Relaxed structures from a DFT study of Th at the Σ3 (112)[1-10] symmetric tilt grain boundary in fcc Ir

They can include metastable forms and reference structures, such as a clean host or a free molecule. Learned potentials proposed many of the starting structures, and made any amorphous part.

A periodic cell (Ir127Th), relaxed in r2SCAN with the first 16 atoms held:
128
Lattice="5.4376 6.6597 0 -5.4376 6.6597 0 0 0 25.5687" pbc="T T T"
Ir -0.68 1.606 0.54
Ir -3.399 8.266 0.54
Ir -0.68 8.266 0.54
Ir 2.039 8.266 0.54
Ir -4.758 6.097 1.374
Ir -2.039 6.097 1.374
Ir 0.68 6.098 1.374
Ir 3.399 6.097 1.374
Ir -2.039 2.767 24.195
Ir 0.68 2.768 24.195
Ir -2.039 9.427 24.195
Ir 0.68 9.427 24.195
Ir -3.399 4.936 25.029
Ir -0.68 4.936 25.029
Ir 2.039 4.936 25.029
Ir -0.68 11.596 25.029
Ir -0.681 3.866 1.998
Ir 2.038 3.866 1.995
Ir -0.68 10.526 1.994
Ir 2.039 10.526 1.998
Ir 0.682 1.679 2.829
Ir -2.037 8.337 2.824
Ir 0.681 8.338 2.83
Ir 3.4 8.332 2.83
Ir -3.403 6.117 3.684
Ir -0.677 6.118 3.685
Ir 2.042 6.116 3.683
Ir 4.752 6.115 3.683
Ir -2.04 3.901 4.374
Ir 0.681 3.902 4.37
Ir -2.04 10.562 4.377
Ir 0.676 10.561 4.371
Ir -0.681 1.696 5.199
Ir -3.4 8.362 5.198
Ir -0.681 8.361 5.197
Ir 2.038 8.356 5.199
Ir -4.746 6.148 5.983
Ir 0.665 6.148 5.983
Ir -2.041 6.151 6.003
Ir 3.397 6.156 6.023
Ir -0.675 3.921 6.716
Ir 2.048 3.924 6.718
Ir -0.692 10.583 6.718
Ir 2.031 10.581 6.717
Ir 0.682 1.716 7.543
Ir -2.042 8.348 7.539
Ir 0.672 8.375 7.543
Ir 3.397 8.362 7.551
Ir -3.403 6.162 8.33
Ir -0.68 6.162 8.33
Ir 2.041 6.17 8.362
Ir 4.752 6.17 8.364
Ir -2.042 3.955 9.041
Ir 0.715 3.99 9.045
Ir 0.641 10.649 9.044
Ir -2.041 10.605 9.073
Ir -0.66 1.799 9.859
Ir -3.402 8.356 9.915
Ir -0.688 8.356 9.914
Ir 2.01 8.457 9.86
Ir -4.691 6.16 10.706
Ir 0.605 6.161 10.705
Ir -2.042 6.187 10.778
Th 3.394 6.355 11.199
Ir 1.992 3.853 11.388
Ir -0.667 3.978 11.352
Ir -0.639 10.513 11.388
Ir 2.021 10.636 11.353
Ir -2.042 8.399 12.243
Ir 0.637 1.732 12.257
Ir 0.717 8.393 12.257
Ir 3.397 8.762 12.462
Ir -2.043 5.017 13.345
Ir 0.693 4.998 13.346
Ir 0.659 11.658 13.345
Ir 3.395 4.823 13.465
Ir -3.41 7.172 14.148
Ir -0.674 7.171 14.147
Ir 2.05 7.16 14.154
Ir 4.741 7.16 14.155
Ir 0.676 2.735 14.827
Ir 0.679 9.395 14.827
Ir -2.041 2.766 14.927
Ir -2.041 9.33 14.89
Ir 2.022 4.936 15.688
Ir -3.408 4.96 15.654
Ir -0.679 4.96 15.655
Ir -0.671 11.596 15.689
Ir -4.758 7.176 16.499
Ir -2.04 7.17 16.494
Ir 0.676 7.176 16.498
Ir 3.397 7.185 16.492
Ir -0.676 2.741 17.222
Ir 2.034 2.732 17.224
Ir -0.678 9.391 17.225
Ir 2.031 9.401 17.222
Ir -2.041 4.957 18.028
Ir 0.675 4.955 18.035
Ir 3.397 4.959 18.026
Ir 0.682 11.615 18.035
Ir -3.401 7.172 18.832
Ir -0.681 7.172 18.832
Ir 2.036 7.176 18.835
Ir 4.756 7.175 18.835
Ir -2.04 2.751 19.557
Ir 0.681 2.752 19.567
Ir -2.04 9.409 19.56
Ir 0.676 9.412 19.567
Ir -3.399 4.97 20.373
Ir -0.683 4.97 20.372
Ir 2.037 4.972 20.37
Ir -0.682 11.632 20.37
Ir -4.759 7.189 21.183
Ir -2.04 7.188 21.183
Ir 0.678 7.189 21.183
Ir 3.397 7.189 21.183
Ir -0.682 2.745 21.887
Ir 2.039 2.747 21.887
Ir -0.683 9.406 21.887
Ir 2.039 9.405 21.887
Ir -2.039 4.986 22.737
Ir 0.678 4.984 22.736
Ir 3.399 4.985 22.736
Ir 0.681 11.644 22.737
Ir -3.4 7.185 23.568
Ir -0.68 7.186 23.569
Ir 2.038 7.184 23.567
Ir 4.758 7.185 23.567

A periodic cell (Ir127Th), relaxed in r2SCAN with the first 16 atoms held:
128
Lattice="5.4376 6.6597 0 -5.4376 6.6597 0 0 0 25.5687" pbc="T T T"
Ir -0.68 1.606 0.54
Ir -3.399 8.266 0.54
Ir -0.68 8.266 0.54
Ir 2.039 8.266 0.54
Ir -4.758 6.097 1.374
Ir -2.039 6.097 1.374
Ir 0.68 6.098 1.374
Ir 3.399 6.097 1.374
Ir -2.039 2.767 24.195
Ir 0.68 2.768 24.195
Ir -2.039 9.427 24.195
Ir 0.68 9.427 24.195
Ir -3.399 4.936 25.029
Ir -0.68 4.936 25.029
Ir 2.039 4.936 25.029
Ir -0.68 11.596 25.029
Ir -0.679 3.864 1.993
Ir 2.039 3.863 1.992
Ir -0.681 10.524 1.992
Ir 2.037 10.523 1.993
Ir 0.68 1.672 2.827
Ir -2.037 8.333 2.828
Ir 0.683 8.331 2.827
Ir 3.4 8.333 2.829
Ir -3.4 6.11 3.682
Ir -0.681 6.111 3.682
Ir 2.042 6.109 3.681
Ir 4.751 6.109 3.681
Ir -2.04 3.895 4.358
Ir 0.68 3.897 4.364
Ir -2.04 10.553 4.363
Ir 0.677 10.556 4.364
Ir -0.679 1.685 5.191
Ir -3.398 8.35 5.188
Ir -0.683 8.35 5.188
Ir 2.036 8.344 5.19
Ir -4.764 6.136 6.001
Ir -2.041 6.144 6.008
Ir 0.681 6.136 6.001
Ir 3.397 6.136 6.018
Ir -0.686 3.91 6.694
Ir 2.035 3.907 6.713
Ir -0.679 10.567 6.713
Ir 2.042 10.57 6.694
Ir 0.656 1.698 7.504
Ir -2.042 8.366 7.532
Ir 0.698 8.357 7.503
Ir 3.396 8.359 7.532
Ir -3.402 6.152 8.34
Ir -0.682 6.153 8.34
Ir 2.03 6.156 8.358
Ir 4.762 6.156 8.358
Ir -2.041 3.903 9.021
Ir 0.668 3.936 9.028
Ir -2.042 10.593 9.047
Ir 0.687 10.594 9.027
Ir -0.689 1.719 9.909
Ir -3.437 8.382 9.859
Ir -0.65 8.383 9.86
Ir 2.038 8.379 9.908
Ir -2.042 6.105 10.635
Ir 3.396 6.185 10.744
Ir -4.722 6.22 10.755
Ir 0.639 6.22 10.754
Ir 1.998 4.008 11.325
Ir -0.645 10.667 11.323
Ir -0.686 3.949 11.375
Ir 2.039 10.61 11.374
Ir 0.571 1.761 12.248
Ir 0.781 8.422 12.248
Ir 3.395 8.414 12.248
Th -2.043 8.435 12.378
Ir 0.675 5.024 13.336
Ir 3.394 5.014 13.33
Ir -2.043 5.087 13.329
Ir 0.675 11.684 13.336
Ir 2.053 7.204 14.176
Ir 4.734 7.204 14.176
Ir -3.515 7.147 14.265
Ir -0.571 7.147 14.264
Ir -2.043 2.77 14.821
Ir 0.681 2.776 14.82
Ir 0.671 9.435 14.822
Ir -2.042 9.473 15.005
Ir -3.391 4.947 15.666
Ir -0.696 4.948 15.666
Ir 2.029 4.981 15.656
Ir -0.678 11.641 15.656
Ir -2.042 7.21 16.511
Ir 3.396 7.208 16.51
Ir -4.782 7.213 16.553
Ir 0.699 7.214 16.553
Ir -0.687 2.764 17.222
Ir 2.041 9.424 17.223
Ir 2.015 2.76 17.253
Ir -0.662 9.419 17.253
Ir -2.041 4.978 18.028
Ir 0.674 4.976 18.029
Ir 3.396 4.983 18.028
Ir 0.681 11.636 18.03
Ir -3.402 7.195 18.853
Ir -0.681 7.194 18.853
Ir 2.041 7.192 18.853
Ir 4.75 7.191 18.854
Ir -2.041 2.768 19.568
Ir 0.671 2.772 19.572
Ir -2.041 9.432 19.571
Ir 0.685 9.431 19.572
Ir -3.401 4.985 20.374
Ir -0.682 4.986 20.374
Ir 2.038 4.986 20.376
Ir -0.684 11.646 20.376
Ir -4.761 7.2 21.197
Ir -2.041 7.2 21.194
Ir 0.68 7.2 21.197
Ir 3.397 7.198 21.201
Ir -0.684 2.756 21.893
Ir 2.036 2.757 21.888
Ir -0.68 9.417 21.889
Ir 2.041 9.416 21.893
Ir -2.039 4.993 22.738
Ir 0.68 4.99 22.739
Ir 3.399 4.991 22.74
Ir 0.68 11.65 22.739
Ir -3.4 7.188 23.572
Ir -0.679 7.188 23.573
Ir 2.038 7.188 23.577
Ir 4.758 7.188 23.577

A periodic cell (Ir127Th), relaxed in r2SCAN with the first 16 atoms held:
128
Lattice="5.4376 6.6597 0 -5.4376 6.6597 0 0 0 25.5687" pbc="T T T"
Ir -0.68 1.606 0.54
Ir -3.399 8.266 0.54
Ir -0.68 8.266 0.54
Ir 2.039 8.266 0.54
Ir -4.758 6.097 1.374
Ir -2.039 6.097 1.374
Ir 0.68 6.098 1.374
Ir 3.399 6.097 1.374
Ir -2.039 2.767 24.195
Ir 0.68 2.768 24.195
Ir -2.039 9.427 24.195
Ir 0.68 9.427 24.195
Ir -3.399 4.936 25.029
Ir -0.68 4.936 25.029
Ir 2.039 4.936 25.029
Ir -0.68 11.596 25.029
Ir -0.68 3.851 2.01
Ir 2.04 3.852 2.004
Ir -0.68 10.512 2
Ir 2.038 10.512 2.004
Ir 0.68 1.65 2.832
Ir -2.037 8.31 2.832
Ir 0.682 8.31 2.832
Ir 3.401 8.311 2.832
Ir -3.404 6.071 3.679
Ir -0.682 6.072 3.678
Ir 2.041 6.072 3.679
Ir 4.756 6.064 3.679
Ir -2.043 3.851 4.385
Ir 0.682 3.851 4.386
Ir -2.038 10.51 4.383
Ir 0.676 10.51 4.383
Ir -0.681 1.63 5.195
Ir -3.399 8.288 5.198
Ir -0.681 8.296 5.205
Ir 2.037 8.288 5.197
Ir -4.763 6.066 6.01
Ir -2.044 6.073 5.999
Ir 0.681 6.074 5.998
Ir 3.399 6.065 6.01
Ir -0.681 3.834 6.735
Ir 2.023 3.834 6.711
Ir 2.051 10.494 6.711
Ir -0.681 10.5 6.752
Ir 0.674 1.606 7.531
Ir -2.044 8.277 7.533
Ir 0.681 8.277 7.533
Ir 3.4 8.266 7.53
Ir -0.682 6.012 8.32
Ir -3.407 6.054 8.349
Ir 2.043 6.054 8.349
Ir 4.755 6.035 8.385
Ir -2.044 3.817 9.061
Ir 0.68 3.817 9.061
Ir -2.051 10.496 9.097
Ir 0.686 10.497 9.096
Ir -0.685 8.209 9.843
Ir -0.684 1.605 9.921
Ir -3.388 8.302 9.888
Ir 2.021 8.302 9.889
Ir -2.034 5.998 10.663
Ir 0.67 5.998 10.663
Ir -4.752 6.093 10.708
Ir 3.387 6.093 10.708
Ir 1.946 3.838 11.424
Ir 2.127 10.496 11.424
Ir -0.683 3.833 11.456
Th -0.682 10.301 11.792
Ir 0.668 1.641 12.247
Ir -2.156 8.045 12.2
Ir 0.792 8.043 12.199
Ir 3.406 8.3 12.247
Ir -2.035 5.143 13.346
Ir 0.667 5.142 13.346
Ir 3.323 5.256 13.393
Ir 0.748 11.916 13.393
Ir -0.682 7.306 14.221
Ir 4.755 7.336 14.244
Ir -3.39 7.351 14.286
Ir 2.025 7.352 14.286
Ir -2.046 2.905 14.815
Ir 0.683 2.905 14.814
Ir -2.035 9.571 14.789
Ir 0.671 9.572 14.792
Ir -3.381 5.092 15.692
Ir -0.683 5.081 15.659
Ir 2.016 5.094 15.692
Ir -0.683 11.751 15.652
Ir -2.036 7.321 16.549
Ir 0.672 7.321 16.549
Ir -4.767 7.317 16.559
Ir 3.404 7.319 16.558
Ir -0.681 2.868 17.209
Ir 2.036 2.867 17.221
Ir -0.682 9.535 17.197
Ir 2.038 9.527 17.223
Ir -2.038 5.067 18.034
Ir 0.675 5.067 18.034
Ir 3.397 5.065 18.027
Ir 0.678 11.725 18.027
Ir -3.4 7.266 18.871
Ir -0.681 7.267 18.874
Ir 2.037 7.266 18.871
Ir 4.756 7.263 18.882
Ir -2.038 9.499 19.549
Ir 0.676 9.499 19.55
Ir -2.039 2.839 19.553
Ir 0.678 2.839 19.553
Ir -3.399 5.04 20.378
Ir -0.681 5.042 20.378
Ir 2.037 5.04 20.378
Ir -0.681 11.699 20.377
Ir -4.758 7.243 21.207
Ir -2.04 7.243 21.209
Ir 0.679 7.244 21.208
Ir 3.397 7.242 21.207
Ir -0.681 2.796 21.879
Ir 2.039 2.797 21.882
Ir -0.681 9.456 21.883
Ir 2.037 9.456 21.882
Ir -2.038 5.012 22.742
Ir 0.681 5.012 22.742
Ir 3.4 5.012 22.741
Ir 0.681 11.671 22.741
Ir -3.399 7.198 23.58
Ir -0.68 7.197 23.581
Ir 2.038 7.198 23.581
Ir 4.758 7.198 23.578

A periodic cell (Ir127Th), relaxed in r2SCAN with the first 16 atoms held:
128
Lattice="5.4376 6.6597 0 -5.4376 6.6597 0 0 0 25.5687" pbc="T T T"
Ir -0.68 1.606 0.54
Ir -3.399 8.266 0.54
Ir -0.68 8.266 0.54
Ir 2.039 8.266 0.54
Ir -4.758 6.097 1.374
Ir -2.039 6.097 1.374
Ir 0.68 6.098 1.374
Ir 3.399 6.097 1.374
Ir -2.039 2.767 24.195
Ir 0.68 2.768 24.195
Ir -2.039 9.427 24.195
Ir 0.68 9.427 24.195
Ir -3.399 4.936 25.029
Ir -0.68 4.936 25.029
Ir 2.039 4.936 25.029
Ir -0.68 11.596 25.029
Ir -0.682 3.858 2.001
Ir 2.037 3.859 1.994
Ir -0.679 10.519 1.994
Ir 2.041 10.518 2
Ir 0.682 1.66 2.831
Ir -2.037 8.329 2.837
Ir 0.68 8.319 2.832
Ir 3.4 8.325 2.839
Ir -3.401 6.1 3.685
Ir -0.68 6.1 3.685
Ir 2.036 6.097 3.694
Ir 4.758 6.097 3.694
Ir 0.654 3.875 4.341
Ir 0.704 10.536 4.342
Ir -2.04 3.881 4.39
Ir -2.04 10.546 4.374
Ir -0.681 1.666 5.208
Ir -3.4 8.323 5.197
Ir -0.683 8.323 5.197
Ir 2.036 8.327 5.209
Ir -4.756 6.127 6.022
Ir -2.041 6.067 5.994
Ir 0.674 6.128 6.023
Ir 3.396 6.106 6.036
Ir -0.685 3.876 6.743
Ir 2.001 3.882 6.675
Ir -0.645 10.542 6.676
Ir 2.039 10.536 6.744
Ir -2.041 8.267 7.524
Ir 0.713 1.709 7.553
Ir 3.396 8.326 7.563
Ir 0.642 8.368 7.554
Ir -3.396 6.101 8.38
Ir -0.688 6.101 8.381
Ir 1.984 6.194 8.366
Ir 4.809 6.195 8.366
Ir -2.041 3.882 9.11
Ir 0.588 3.883 9.102
Ir 0.767 10.544 9.102
Th -2.042 10.587 9.159
Ir -0.691 1.654 9.973
Ir -3.437 8.227 9.984
Ir -0.652 8.226 9.983
Ir 2.041 8.313 9.973
Ir -4.794 6.066 10.806
Ir -2.043 6.085 10.787
Ir 0.708 6.067 10.806
Ir 3.396 6.167 10.907
Ir -0.68 3.882 11.464
Ir 2.032 10.541 11.464
Ir 1.997 3.828 11.573
Ir -0.646 10.488 11.572
Ir 0.656 1.673 12.277
Ir -2.042 8.337 12.259
Ir 0.697 8.332 12.277
Ir 3.395 8.418 12.299
Ir -2.045 5.085 13.359
Ir 0.654 5.107 13.376
Ir 3.393 5.08 13.384
Ir 0.694 11.766 13.377
Ir -3.399 7.247 14.209
Ir -0.686 7.248 14.209
Ir 2.048 7.247 14.215
Ir 4.741 7.247 14.215
Ir -2.042 2.828 14.827
Ir 0.675 2.828 14.817
Ir -2.042 9.481 14.817
Ir 0.677 9.487 14.818
Ir -3.401 5.02 15.663
Ir -0.686 5.021 15.663
Ir 2.032 5.018 15.666
Ir -0.682 11.677 15.666
Ir -4.761 7.249 16.519
Ir -2.042 7.248 16.52
Ir 0.677 7.248 16.52
Ir 3.396 7.247 16.528
Ir -0.683 2.804 17.206
Ir 2.035 2.801 17.205
Ir -0.682 9.461 17.206
Ir 2.037 9.464 17.207
Ir -2.041 5.011 18.03
Ir 0.676 5.012 18.029
Ir 3.397 5.011 18.026
Ir 0.68 11.671 18.029
Ir -3.402 7.22 18.849
Ir -0.682 7.22 18.848
Ir 2.036 7.22 18.851
Ir 4.756 7.22 18.851
Ir -2.041 9.456 19.55
Ir -2.041 2.797 19.551
Ir 0.678 2.796 19.551
Ir 0.677 9.456 19.551
Ir -3.4 5.007 20.374
Ir -0.681 5.007 20.374
Ir 2.037 5.006 20.372
Ir -0.682 11.666 20.371
Ir -4.759 7.217 21.193
Ir -2.041 7.217 21.192
Ir 0.678 7.217 21.194
Ir 3.397 7.217 21.193
Ir -0.682 2.771 21.881
Ir 2.038 2.771 21.882
Ir -0.681 9.431 21.881
Ir 2.038 9.431 21.881
Ir -2.039 4.998 22.738
Ir 0.681 4.999 22.737
Ir 3.399 4.998 22.736
Ir 0.68 11.658 22.738
Ir -3.4 7.192 23.572
Ir -0.681 7.192 23.572
Ir 2.038 7.192 23.572
Ir 4.756 7.192 23.572

A periodic cell (Ir127Th), relaxed in r2SCAN with the first 16 atoms held:
128
Lattice="5.4376 6.6597 0 -5.4376 6.6597 0 0 0 25.5687" pbc="T T T"
Ir -0.68 1.606 0.54
Ir -3.399 8.266 0.54
Ir -0.68 8.266 0.54
Ir 2.039 8.266 0.54
Ir -4.758 6.097 1.374
Ir -2.039 6.097 1.374
Ir 0.68 6.098 1.374
Ir 3.399 6.097 1.374
Ir -2.039 2.767 24.195
Ir 0.68 2.768 24.195
Ir -2.039 9.427 24.195
Ir 0.68 9.427 24.195
Ir -3.399 4.936 25.029
Ir -0.68 4.936 25.029
Ir 2.039 4.936 25.029
Ir -0.68 11.596 25.029
Ir -0.68 3.863 1.994
Ir 2.039 3.864 1.999
Ir -0.68 10.521 1.994
Ir 2.038 10.524 1.999
Ir 0.682 1.668 2.829
Ir -2.037 8.332 2.828
Ir 0.68 8.332 2.829
Ir 3.4 8.328 2.828
Ir -3.401 6.099 3.686
Ir -0.681 6.108 3.687
Ir 2.038 6.1 3.685
Ir 4.757 6.106 3.693
Ir -2.039 3.892 4.373
Ir 0.677 3.892 4.373
Ir -2.039 10.55 4.382
Ir 0.677 10.55 4.382
Ir -0.681 1.679 5.204
Ir -3.42 8.341 5.163
Ir -0.681 8.349 5.194
Ir 2.059 8.341 5.163
Ir -4.758 6.13 6.021
Ir -2.041 6.127 6.003
Ir 0.679 6.127 6.003
Ir 3.394 6.131 6.021
Ir -0.681 3.86 6.717
Ir 2.033 3.905 6.727
Ir 2.043 10.564 6.726
Ir -0.681 10.552 6.751
Ir -2.077 8.355 7.498
Ir 0.713 8.356 7.498
Ir 0.674 1.683 7.553
Ir 3.399 8.343 7.554
Ir -0.682 6.062 8.313
Ir 4.756 6.147 8.382
Ir -3.365 6.173 8.367
Ir 2.002 6.174 8.369
Ir -2.042 3.913 9.083
Ir 0.677 3.915 9.083
Ir -2.07 10.631 9.055
Ir 0.706 10.631 9.056
Ir -3.492 8.351 9.945
Ir 2.123 8.351 9.946
Ir -0.684 1.679 9.961
Th -0.684 8.291 9.997
Ir -2.095 6.053 10.825
Ir 0.73 6.055 10.826
Ir -4.755 6.151 10.78
Ir 3.391 6.15 10.779
Ir -0.683 3.892 11.428
Ir 2.07 3.873 11.43
Ir 2.001 10.533 11.429
Ir -0.683 10.662 11.457
Ir 0.674 1.724 12.28
Ir 3.398 8.384 12.28
Ir -2.116 8.444 12.36
Ir 0.749 8.444 12.36
Ir -2.045 5.035 13.359
Ir 0.677 5.035 13.359
Ir 3.38 5.041 13.376
Ir 0.689 11.701 13.376
Ir -3.412 7.193 14.21
Ir -0.684 7.216 14.178
Ir 2.046 7.193 14.21
Ir 4.754 7.208 14.185
Ir -2.041 2.783 14.834
Ir 0.676 2.783 14.834
Ir -2.043 9.458 14.871
Ir 0.678 9.457 14.871
Ir -3.396 4.981 15.669
Ir -0.684 4.992 15.653
Ir 2.026 4.981 15.669
Ir -0.684 11.654 15.67
Ir -4.762 7.218 16.514
Ir -2.041 7.22 16.513
Ir 0.677 7.219 16.513
Ir 3.398 7.218 16.514
Ir -0.682 2.774 17.212
Ir 2.033 2.774 17.216
Ir -0.682 9.432 17.225
Ir 2.039 9.434 17.216
Ir -2.039 4.987 18.029
Ir 0.676 4.987 18.029
Ir 3.396 4.988 18.031
Ir 0.678 11.648 18.031
Ir -3.402 7.201 18.844
Ir -0.682 7.2 18.844
Ir 2.038 7.201 18.844
Ir 4.755 7.2 18.847
Ir -2.038 2.778 19.558
Ir 0.676 2.778 19.558
Ir -2.042 9.437 19.559
Ir 0.68 9.437 19.559
Ir -3.4 4.991 20.373
Ir -0.682 4.991 20.371
Ir 2.036 4.991 20.373
Ir -0.682 11.651 20.373
Ir -4.758 7.205 21.191
Ir -2.04 7.204 21.191
Ir 0.679 7.205 21.19
Ir 3.396 7.205 21.191
Ir -0.681 2.761 21.886
Ir 2.036 2.761 21.885
Ir -0.681 9.421 21.884
Ir 2.039 9.421 21.885
Ir -2.039 4.993 22.737
Ir 0.68 4.993 22.738
Ir 3.399 4.993 22.737
Ir 0.68 11.652 22.737
Ir -3.399 7.189 23.569
Ir -0.681 7.189 23.572
Ir 2.038 7.188 23.57
Ir 4.757 7.189 23.57

A slab (Ir127Th), relaxed in r2SCAN with the first 16 atoms held:
128
Lattice="5.4376 6.6597 0 -5.4376 6.6597 0 0 0 37.24" pbc="T T F"
Ir -2.042 2.775 17.245
Ir 0.677 2.776 17.245
Ir -2.042 9.435 17.245
Ir 0.677 9.435 17.245
Ir -3.402 4.942 18.081
Ir -0.683 4.942 18.081
Ir 2.036 4.942 18.081
Ir -0.683 11.602 18.081
Ir -0.683 1.612 19.157
Ir -3.402 8.273 19.157
Ir -0.683 8.272 19.157
Ir 2.036 8.272 19.157
Ir -4.761 6.105 19.993
Ir -2.042 6.105 19.993
Ir 0.677 6.106 19.993
Ir 3.396 6.105 19.993
Ir -2.045 5.1 6.496
Ir 0.674 5.1 6.496
Ir 3.393 5.1 6.496
Ir 0.674 11.759 6.496
Ir -3.404 7.23 7.212
Ir -0.686 7.23 7.212
Ir 2.033 7.23 7.212
Ir 4.752 7.23 7.212
Ir -2.045 2.769 7.837
Ir 0.674 2.769 7.837
Ir -2.045 9.429 7.837
Ir 0.674 9.429 7.837
Ir -3.405 4.986 8.717
Ir -0.686 4.986 8.717
Ir 2.032 4.986 8.717
Ir -0.686 11.646 8.717
Ir -4.764 7.243 9.53
Ir -2.045 7.243 9.53
Ir 0.673 7.243 9.53
Ir 3.392 7.243 9.529
Ir -0.685 2.788 10.233
Ir 2.033 2.788 10.233
Ir -0.685 9.448 10.233
Ir 2.033 9.448 10.233
Ir -2.044 4.993 11.043
Ir 0.675 4.993 11.043
Ir 3.394 4.993 11.042
Ir 0.675 11.653 11.043
Ir -3.403 7.212 11.855
Ir -0.685 7.212 11.855
Ir 2.034 7.212 11.855
Ir 4.753 7.212 11.855
Ir -2.043 2.789 12.585
Ir 0.676 2.788 12.585
Ir -2.043 9.448 12.585
Ir 0.676 9.448 12.586
Ir -3.404 5.007 13.41
Ir -0.685 5.007 13.41
Ir 2.034 5.007 13.41
Ir -0.685 11.667 13.41
Ir -4.761 7.216 14.218
Ir -2.042 7.216 14.217
Ir 0.676 7.216 14.217
Ir 3.395 7.215 14.217
Ir -0.683 2.772 14.918
Ir 2.035 2.772 14.918
Ir -0.683 9.432 14.918
Ir 2.035 9.431 14.918
Ir -2.042 5.004 15.782
Ir 0.677 5.003 15.783
Ir 3.396 5.003 15.782
Ir 0.677 11.663 15.783
Ir -3.402 7.197 16.61
Ir -0.683 7.197 16.611
Ir 2.036 7.197 16.609
Ir 4.755 7.197 16.61
Ir -0.682 3.867 20.63
Ir 2.037 3.867 20.628
Ir -0.684 10.526 20.628
Ir 2.035 10.527 20.63
Ir 0.678 1.672 21.455
Ir -2.041 8.331 21.457
Ir 0.676 8.331 21.455
Ir 3.396 8.334 21.467
Ir -3.401 6.102 22.318
Ir -0.684 6.102 22.318
Ir 2.037 6.101 22.32
Ir 4.752 6.101 22.32
Ir -2.042 3.887 23.022
Ir 0.676 3.886 23.017
Ir -2.042 10.541 23.019
Ir 0.677 10.546 23.017
Ir -0.681 1.676 23.838
Ir -3.4 8.337 23.832
Ir -0.689 8.337 23.832
Ir 2.03 8.335 23.838
Ir -4.763 6.115 24.647
Ir 0.677 6.114 24.647
Ir -2.043 6.125 24.656
Ir 3.395 6.115 24.655
Ir -0.681 3.889 25.374
Ir 2.038 3.88 25.389
Ir -0.687 10.54 25.389
Ir 2.032 10.549 25.374
Ir 0.668 1.661 26.172
Ir -2.043 8.329 26.208
Ir 0.682 8.321 26.172
Ir 3.393 8.32 26.198
Ir -3.402 6.123 26.999
Ir -0.687 6.122 26.998
Ir 2.027 6.117 27.008
Ir 4.761 6.117 27.009
Ir -2.045 3.882 27.686
Ir 0.673 3.907 27.706
Ir -2.045 10.56 27.747
Ir 0.676 10.567 27.705
Ir -0.677 1.674 28.497
Ir 2.025 8.333 28.499
Ir -3.383 8.323 28.578
Ir -0.705 8.323 28.574
Ir -4.733 6.146 29.411
Ir -2.044 6.083 29.363
Ir 0.645 6.146 29.412
Ir 3.393 6.112 29.411
Ir -0.674 3.921 30.018
Ir 2.044 3.942 30.021
Ir -0.695 10.601 30.02
Ir 2.023 10.582 30.018
Ir 0.605 1.787 30.771
Ir 0.744 8.447 30.771
Ir 3.393 8.433 30.753
Th -2.045 8.123 31.318
